Relaxed crystal structures

CsMgCl3 (P63/mmc), relaxed in r2SCAN+U:
{"group": "P6_3/mmc", "cell": {"a": 7.303, "c": 6.182}, "sites": [["Cs", "2c", "1/3", "2/3", 0.25], ["Mg", "2a", 0, 0, 0], ["Cl", "6h", 0.8445, 0.689, 0.25]]}

CsCdBr3 (P63/mmc), relaxed in r2SCAN+U:
{"group": "P6_3/mmc", "cell": {"a": 7.762, "c": 6.763}, "sites": [["Cs", "2c", "1/3", "2/3", 0.25], ["Cd", "2a", 0, 0, 0], ["Br", "6h", 0.8351, 0.6702, 0.25]]}

CsMgI3 (P63/mmc), relaxed in r2SCAN+U:
{"group": "P6_3/mmc", "cell": {"a": 8.301, "c": 7.046}, "sites": [["Cs", "2c", "1/3", "2/3", 0.25], ["Mg", "2a", 0, 0, 0], ["I", "6h", 0.8373, 0.6746, 0.25]]}

RbMgCl3 (P63/mmc), relaxed in r2SCAN+U:
{"group": "P6_3/mmc", "cell": {"a": 7.087, "c": 6.142}, "sites": [["Rb", "2c", "1/3", "2/3", 0.25], ["Mg", "2a", 0, 0, 0], ["Cl", "6h", 0.8401, 0.6802, 0.25]]}
